Relaxed structures: Li2ZnSiS4

Films of Li2ZnSiS4 with (100) faces were cut to different thicknesses. Each has the bulk's composition, and bare surfaces. The in-plane lattice was held at the bulk's, and all atoms relaxed.

Li2ZnSiS4 (I-4), relaxed in HSE06:
{"group": "I-4", "cell": {"a": 5.551, "c": 10.101}, "sites": [["Li", "2a", 0, 0, 0], ["Li", "2c", 0, 0.5, 0.25], ["S", "8g", 0.2199, 0.7283, 0.6309], ["Si", "2d", 0, 0.5, 0.75], ["Zn", "2b", 0, 0, 0.5]]}

Li2ZnSiS4 (I-4), relaxed in r2SCAN+D4:
{"group": "I-4", "cell": {"a": 5.524, "c": 10.01}, "sites": [["Li", "2a", 0, 0, 0], ["Li", "2c", 0, 0.5, 0.25], ["S", "8g", 0.2207, 0.7298, 0.6301], ["Si", "2d", 0, 0.5, 0.75], ["Zn", "2b", 0, 0, 0.5]]}

The (100) surface of Li2ZnSiS4 (I-4), 5.5 Å film, relaxed in HSE06:
16
Lattice="5.5514 0 0 0 10.0996 0 0 0 18.3207" pbc="T T F"
S 1.403 8.131 6.537
S 4.8 5.575 6.847
Li 5.427 3.373 7.651
Li 2.868 6.543 7.738
Si 0.072 7.168 7.88
Zn 2.429 9.608 7.89
S 1.557 1.464 8.692
S 4.331 8.637 8.791
S 3.997 3.587 9.529
S 1.219 6.514 9.629
Si 2.704 2.118 10.441
Zn 0.346 4.558 10.431
Li 5.459 1.493 10.583
Li 2.9 8.423 10.67
S 3.527 0.525 11.474
S 1.373 3.081 11.783

The (100) surface of Li2ZnSiS4 (I-4), 5.5 Å film, relaxed in PBEsol:
16
Lattice="5.5315 0 0 0 9.96 0 0 0 18.3207" pbc="T T F"
S 1.45 8.031 6.55
S 4.812 5.494 6.843
Li 5.474 3.299 7.665
Li 2.865 6.392 7.777
Si 0.091 7.093 7.888
Zn 2.461 9.472 7.923
S 1.542 1.444 8.67
S 4.352 8.574 8.84
S 3.945 3.594 9.481
S 1.224 6.424 9.65
Si 2.675 2.113 10.433
Zn 0.305 4.492 10.398
Li 5.433 1.412 10.544
Li 2.824 8.279 10.655
S 3.485 0.514 11.478
S 1.316 3.051 11.771

The (100) surface of Li2ZnSiS4 (I-4), 5.5 Å film, relaxed in r2SCAN:
16
Lattice="5.5527 0 0 0 10.045 0 0 0 18.3207" pbc="T T F"
S 1.414 8.114 6.535
S 4.814 5.551 6.816
Li 5.435 3.335 7.638
Li 2.867 6.485 7.725
Si 0.076 7.14 7.865
Zn 2.44 9.551 7.911
S 1.557 1.443 8.702
S 4.339 8.607 8.795
S 3.991 3.584 9.526
S 1.219 6.466 9.619
Zn 0.336 4.528 10.409
Si 2.701 2.117 10.456
Li 5.462 1.462 10.596
Li 2.894 8.357 10.683
S 3.515 0.529 11.504
S 1.362 3.091 11.785

The (100) surface of Li2ZnSiS4 (I-4), 5.5 Å film, relaxed in r2SCAN+D4:
16
Lattice="5.5244 0 0 0 10.0072 0 0 0 18.3207" pbc="T T F"
S 1.414 8.091 6.531
S 4.798 5.537 6.804
Li 5.377 3.316 7.608
Li 2.833 6.421 7.696
Si 0.078 7.124 7.866
Zn 2.434 9.52 7.914
S 1.538 1.438 8.708
S 4.328 8.59 8.808
S 3.959 3.587 9.513
S 1.224 6.442 9.612
Zn 0.328 4.516 10.406
Si 2.685 2.12 10.454
Li 5.453 1.417 10.625
Li 2.909 8.319 10.713
S 3.489 0.533 11.517
S 1.348 3.087 11.79

The (100) surface of Li2ZnSiS4 (I-4), 8.3 Å film, relaxed in HSE06:
24
Lattice="5.5514 0 0 0 10.0996 0 0 0 21.0865" pbc="T T F"
S 4.508 6.079 6.388
S 1.169 8.688 6.561
Li 0.052 4.367 7.557
Si 5.496 7.4 7.65
Li 3.039 5.372 7.971
Zn 2.466 9.548 8.171
S 1.148 6.131 8.99
S 4.271 8.511 9.093
S 1.537 1.297 9.195
S 4.001 3.609 9.294
Si 2.776 2.356 10.543
Zn 0 4.806 10.543
Li 2.776 7.207 10.543
Li 0 10.072 10.543
S 1.551 3.609 11.792
S 4.015 1.297 11.891
S 1.281 8.511 11.994
S 4.403 6.131 12.097
Zn 3.086 9.548 12.915
Li 2.512 5.372 13.116
Si 0.056 7.4 13.436
Li 5.499 4.367 13.529
S 4.383 8.688 14.526
S 1.043 6.079 14.698

The (100) surface of Li2ZnSiS4 (I-4), 8.3 Å film, relaxed in PBEsol:
24
Lattice="5.5315 0 0 0 9.96 0 0 0 21.0865" pbc="T T F"
S 4.557 5.955 6.371
S 1.229 8.566 6.56
Li 0.124 4.246 7.589
Si 5.514 7.29 7.646
Li 3.086 5.378 8
Zn 2.466 9.411 8.2
S 1.167 6.046 9.028
S 4.27 8.403 9.09
S 1.521 1.281 9.178
S 4.002 3.567 9.29
Si 2.766 2.328 10.543
Zn 0 4.741 10.543
Li 2.766 7.133 10.543
Li 0 9.935 10.543
S 1.529 3.567 11.797
S 4.011 1.281 11.909
S 1.261 8.403 11.997
S 4.364 6.046 12.058
Zn 3.066 9.411 12.887
Li 2.446 5.378 13.086
Si 0.017 7.29 13.441
Li 5.407 4.246 13.498
S 4.302 8.566 14.527
S 0.974 5.955 14.716

The (100) surface of Li2ZnSiS4 (I-4), 8.3 Å film, relaxed in r2SCAN:
24
Lattice="5.5527 0 0 0 10.045 0 0 0 21.0865" pbc="T T F"
S 4.527 6.043 6.375
S 1.197 8.643 6.563
Li 0.078 4.303 7.546
Si 5.51 7.36 7.643
Li 3.059 5.365 7.979
Zn 2.469 9.491 8.183
S 1.154 6.096 9.002
S 4.276 8.477 9.084
S 1.542 1.288 9.185
S 4.015 3.591 9.299
Si 2.776 2.346 10.543
Zn 0 4.787 10.543
Li 2.776 7.182 10.543
Li 0 10.021 10.543
S 1.538 3.591 11.787
S 4.011 1.288 11.902
S 1.277 8.477 12.002
S 4.399 6.096 12.085
Zn 3.084 9.491 12.904
Li 2.494 5.365 13.107
Si 0.043 7.36 13.444
Li 5.474 4.303 13.54
S 4.356 8.643 14.523
S 1.026 6.043 14.711

The (100) surface of Li2ZnSiS4 (I-4), 8.3 Å film, relaxed in r2SCAN+D4:
24
Lattice="5.5244 0 0 0 10.0072 0 0 0 21.0865" pbc="T T F"
S 4.511 6.013 6.38
S 1.195 8.618 6.565
Li 0.092 4.272 7.551
Si 5.488 7.333 7.648
Li 3.049 5.341 7.98
Zn 2.459 9.463 8.189
S 1.158 6.075 9.009
S 4.257 8.447 9.093
S 1.523 1.288 9.187
S 3.997 3.577 9.295
Si 2.762 2.339 10.543
Zn 0 4.773 10.543
Li 2.762 7.158 10.543
Li 0 9.983 10.543
S 1.527 3.577 11.792
S 4.001 1.288 11.9
S 1.267 8.447 11.993
S 4.366 6.075 12.078
Zn 3.065 9.463 12.898
Li 2.475 5.341 13.106
Si 0.037 7.333 13.438
Li 5.432 4.272 13.535
S 4.329 8.618 14.522
S 1.014 6.013 14.706

The (100) surface of Li2ZnSiS4 (I-4), 11.1 Å film, relaxed in HSE06:
32
Lattice="5.5514 0 0 0 10.0996 0 0 0 23.8523" pbc="T T F"
S 4.593 6.028 6.397
S 1.188 8.676 6.541
Si 5.528 7.39 7.65
Li 0.098 4.344 7.655
Li 3.064 5.537 8.008
Zn 2.48 9.603 8.115
S 4.251 8.51 9.038
S 1.545 1.384 9.096
S 1.15 6.192 9.077
S 3.993 3.755 9.357
Li 0.012 10.031 10.37
Si 2.756 2.437 10.485
Li 2.779 7.328 10.642
Zn 5.539 4.911 10.688
S 3.997 1.182 11.672
S 1.532 3.589 11.823
S 1.243 8.639 12.029
S 4.33 6.231 12.181
Li 5.548 2.278 13.21
Zn 2.788 9.961 13.164
Si 0.02 7.487 13.367
Li 2.763 4.981 13.482
S 4.334 8.805 14.495
S 1.626 1.142 14.776
S 4.076 3.46 14.814
S 1.23 6.434 14.756
Zn 0.296 4.553 15.737
Li 5.263 0.487 15.845
Si 2.799 2.34 16.202
Li 2.677 9.394 16.197
S 1.587 3.626 17.311
S 3.734 0.978 17.455

The (100) surface of Li2ZnSiS4 (I-4), 11.1 Å film, relaxed in PBEsol:
32
Lattice="5.5315 0 0 0 9.96 0 0 0 23.8523" pbc="T T F"
S 4.667 5.88 6.389
S 1.246 8.554 6.559
Li 0.184 4.199 7.713
Si 0.021 7.264 7.656
Li 3.11 5.596 8.027
Zn 2.477 9.472 8.164
S 4.236 8.37 9.045
S 1.527 1.389 9.07
S 1.168 6.102 9.133
S 3.978 3.744 9.364
Li 0.026 9.889 10.353
Si 2.74 2.421 10.49
Zn 5.515 4.845 10.698
Li 2.781 7.212 10.667
S 3.982 1.144 11.658
S 1.512 3.558 11.841
S 1.254 8.538 12.011
S 4.315 6.124 12.194
Li 5.516 2.232 13.185
Zn 2.782 9.825 13.154
Si 0.025 7.401 13.363
Li 2.739 4.909 13.5
S 4.32 8.724 14.489
S 1.598 1.122 14.72
S 4.061 3.39 14.807
S 1.239 6.369 14.782
Zn 0.289 4.492 15.688
Li 5.188 0.616 15.826
Li 2.582 9.179 16.139
Si 2.744 2.284 16.196
S 1.52 3.574 17.293
S 3.63 0.9 17.463

The (100) surface of Li2ZnSiS4 (I-4), 11.1 Å film, relaxed in r2SCAN:
32
Lattice="5.5527 0 0 0 10.045 0 0 0 23.8523" pbc="T T F"
S 4.62 5.985 6.381
S 1.215 8.636 6.547
Li 0.131 4.271 7.644
Si 5.545 7.346 7.641
Li 3.092 5.544 8.017
Zn 2.481 9.549 8.133
S 4.252 8.465 9.03
S 1.549 1.381 9.085
S 1.156 6.155 9.088
S 4.007 3.738 9.361
Li 0.015 9.979 10.368
Si 2.757 2.43 10.488
Li 2.781 7.289 10.646
Zn 5.544 4.888 10.682
S 3.989 1.167 11.677
S 1.526 3.583 11.821
S 1.25 8.605 12.031
S 4.34 6.189 12.175
Li 5.548 2.267 13.206
Zn 2.785 9.911 13.171
Si 0.02 7.452 13.365
Li 2.761 4.956 13.484
S 4.322 8.761 14.491
S 1.62 1.133 14.765
S 4.077 3.442 14.822
S 1.228 6.403 14.767
Zn 0.295 4.526 15.719
Li 5.237 0.521 15.836
Si 2.784 2.323 16.212
Li 2.645 9.293 16.208
S 1.561 3.613 17.305
S 3.709 0.963 17.472

The (100) surface of Li2ZnSiS4 (I-4), 11.1 Å film, relaxed in r2SCAN+D4:
32
Lattice="5.5244 0 0 0 10.0072 0 0 0 23.8523" pbc="T T F"
S 4.61 5.95 6.393
S 1.214 8.61 6.558
Li 0.147 4.232 7.659
Si 5.524 7.316 7.654
Li 3.081 5.521 8.02
Zn 2.471 9.523 8.149
S 4.232 8.431 9.045
S 1.529 1.387 9.092
S 1.162 6.132 9.103
S 3.987 3.727 9.366
Li 0.017 9.943 10.368
Si 2.741 2.426 10.496
Li 2.769 7.26 10.648
Zn 5.516 4.873 10.689
S 3.977 1.161 11.675
S 1.518 3.574 11.835
S 1.244 8.577 12.017
S 4.31 6.165 12.177
Li 5.518 2.256 13.205
Zn 2.771 9.877 13.163
Si 0.021 7.429 13.356
Li 2.745 4.939 13.484
S 4.299 8.73 14.486
S 1.601 1.129 14.75
S 4.055 3.428 14.807
S 1.234 6.391 14.761
Zn 0.291 4.519 15.703
Li 5.206 0.517 15.832
Si 2.763 2.312 16.199
Li 2.615 9.236 16.193
S 1.548 3.606 17.294
S 3.677 0.946 17.46

The (100) surface of Li2ZnSiS4 (I-4), 13.8 Å film, relaxed in HSE06:
40
Lattice="5.5514 0 0 0 10.0996 0 0 0 26.618" pbc="T T F"
S 4.587 6.038 6.415
S 1.2 8.674 6.516
Si 5.534 7.413 7.646
Li 0.104 4.357 7.663
Li 3.07 5.533 8.035
Zn 2.484 9.615 8.084
S 4.269 8.561 9.02
S 1.554 1.379 9.091
S 1.157 6.227 9.083
S 3.994 3.738 9.359
Li 5.542 10.097 10.386
Si 2.75 2.427 10.495
Li 2.748 7.438 10.625
Zn 5.527 4.937 10.667
S 3.975 1.207 11.74
S 1.488 3.57 11.793
S 4.306 6.305 12.106
S 1.236 8.756 12.061
Li 0 2.323 13.309
Li 2.776 4.903 13.309
Si 0 7.544 13.309
Zn 2.776 10.024 13.309
S 1.245 6.305 14.512
S 4.316 8.756 14.557
S 4.064 3.57 14.826
S 1.577 1.207 14.878
Zn 0.024 4.937 15.951
Li 2.803 7.438 15.993
Si 2.801 2.427 16.123
Li 0.009 10.097 16.232
S 1.557 3.738 17.259
S 3.997 1.379 17.527
S 4.394 6.227 17.535
S 1.283 8.561 17.598
Zn 3.067 9.615 18.534
Li 2.481 5.533 18.584
Li 5.448 4.357 18.955
Si 0.018 7.413 18.972
S 4.352 8.674 20.103
S 0.965 6.038 20.203

The (100) surface of Li2ZnSiS4 (I-4), 13.8 Å film, relaxed in PBEsol:
40
Lattice="5.5315 0 0 0 9.96 0 0 0 26.618" pbc="T T F"
S 4.651 5.882 6.422
S 1.253 8.54 6.533
Li 0.185 4.207 7.736
Si 0.02 7.283 7.66
Li 3.111 5.583 8.073
Zn 2.473 9.482 8.129
S 4.25 8.429 9.027
S 1.529 1.38 9.067
S 1.168 6.141 9.152
S 3.97 3.719 9.376
Li 5.522 0.003 10.371
Si 2.724 2.404 10.507
Zn 5.493 4.871 10.689
Li 2.732 7.357 10.651
S 3.951 1.167 11.74
S 1.448 3.522 11.819
S 4.277 6.22 12.108
S 1.234 8.676 12.057
Li 0 2.237 13.309
Li 2.766 4.827 13.309
Si 0 7.456 13.309
Zn 2.766 9.891 13.309
S 1.255 6.22 14.51
S 4.298 8.676 14.561
S 4.084 3.522 14.799
S 1.58 1.167 14.879
Zn 0.038 4.871 15.929
Li 2.8 7.357 15.967
Si 2.808 2.404 16.111
Li 0.009 0.003 16.247
S 1.562 3.719 17.242
S 4.363 6.141 17.466
S 4.002 1.38 17.551
S 1.282 8.429 17.591
Li 2.421 5.583 18.545
Zn 3.058 9.482 18.489
Li 5.346 4.207 18.882
Si 5.512 7.283 18.958
S 4.278 8.54 20.085
S 0.881 5.882 20.196

The (100) surface of Li2ZnSiS4 (I-4), 13.8 Å film, relaxed in r2SCAN:
40
Lattice="5.5527 0 0 0 10.045 0 0 0 26.618" pbc="T T F"
S 4.611 5.992 6.401
S 1.226 8.629 6.519
Si 5.548 7.366 7.637
Li 0.133 4.281 7.656
Li 3.094 5.54 8.044
Zn 2.484 9.561 8.098
S 4.268 8.518 9.009
S 1.555 1.375 9.077
S 1.161 6.191 9.097
S 4.003 3.723 9.365
Li 5.544 0 10.381
Si 2.747 2.418 10.496
Li 2.747 7.407 10.627
Zn 5.528 4.914 10.665
S 3.966 1.191 11.742
S 1.476 3.558 11.792
S 4.31 6.269 12.1
S 1.241 8.723 12.064
Li 0 2.298 13.309
Li 2.776 4.878 13.309
Si 0 7.508 13.309
Zn 2.776 9.971 13.309
S 1.242 6.269 14.518
S 4.312 8.723 14.554
S 4.077 3.558 14.826
S 1.587 1.191 14.876
Zn 0.024 4.914 15.953
Li 2.806 7.407 15.991
Si 2.806 2.418 16.122
Li 0.009 0 16.237
S 1.55 3.723 17.253
S 3.997 1.375 17.541
S 4.392 6.191 17.521
S 1.285 8.518 17.609
Zn 3.069 9.561 18.52
Li 2.459 5.54 18.574
Li 5.42 4.281 18.962
Si 0.004 7.366 18.981
S 4.327 8.629 20.099
S 0.941 5.992 20.217

The (100) surface of Li2ZnSiS4 (I-4), 13.8 Å film, relaxed in r2SCAN+D4:
40
Lattice="5.5244 0 0 0 10.0072 0 0 0 26.618" pbc="T T F"
S 4.595 5.955 6.422
S 1.219 8.6 6.536
Li 0.144 4.239 7.68
Si 5.522 7.335 7.657
Li 3.077 5.515 8.057
Zn 2.467 9.534 8.118
S 4.243 8.486 9.03
S 1.531 1.381 9.088
S 1.161 6.169 9.122
S 3.98 3.712 9.379
Li 5.513 0.001 10.387
Si 2.727 2.412 10.51
Li 2.729 7.383 10.635
Zn 5.496 4.9 10.683
S 3.949 1.182 11.746
S 1.462 3.545 11.813
S 4.276 6.251 12.107
S 1.233 8.698 12.059
Li 0 2.277 13.309
Li 2.762 4.861 13.309
Si 0 7.485 13.309
Zn 2.762 9.933 13.309
S 1.248 6.251 14.511
S 4.292 8.698 14.559
S 4.062 3.545 14.805
S 1.575 1.182 14.872
Zn 0.028 4.9 15.935
Li 2.795 7.383 15.983
Si 2.797 2.412 16.108
Li 0.011 0.001 16.231
S 1.545 3.712 17.239
S 3.993 1.381 17.53
S 4.363 6.169 17.497
S 1.281 8.486 17.588
Zn 3.057 9.534 18.5
Li 2.448 5.515 18.561
Li 5.381 4.239 18.938
Si 0.002 7.335 18.961
S 4.305 8.6 20.082
S 0.929 5.955 20.196
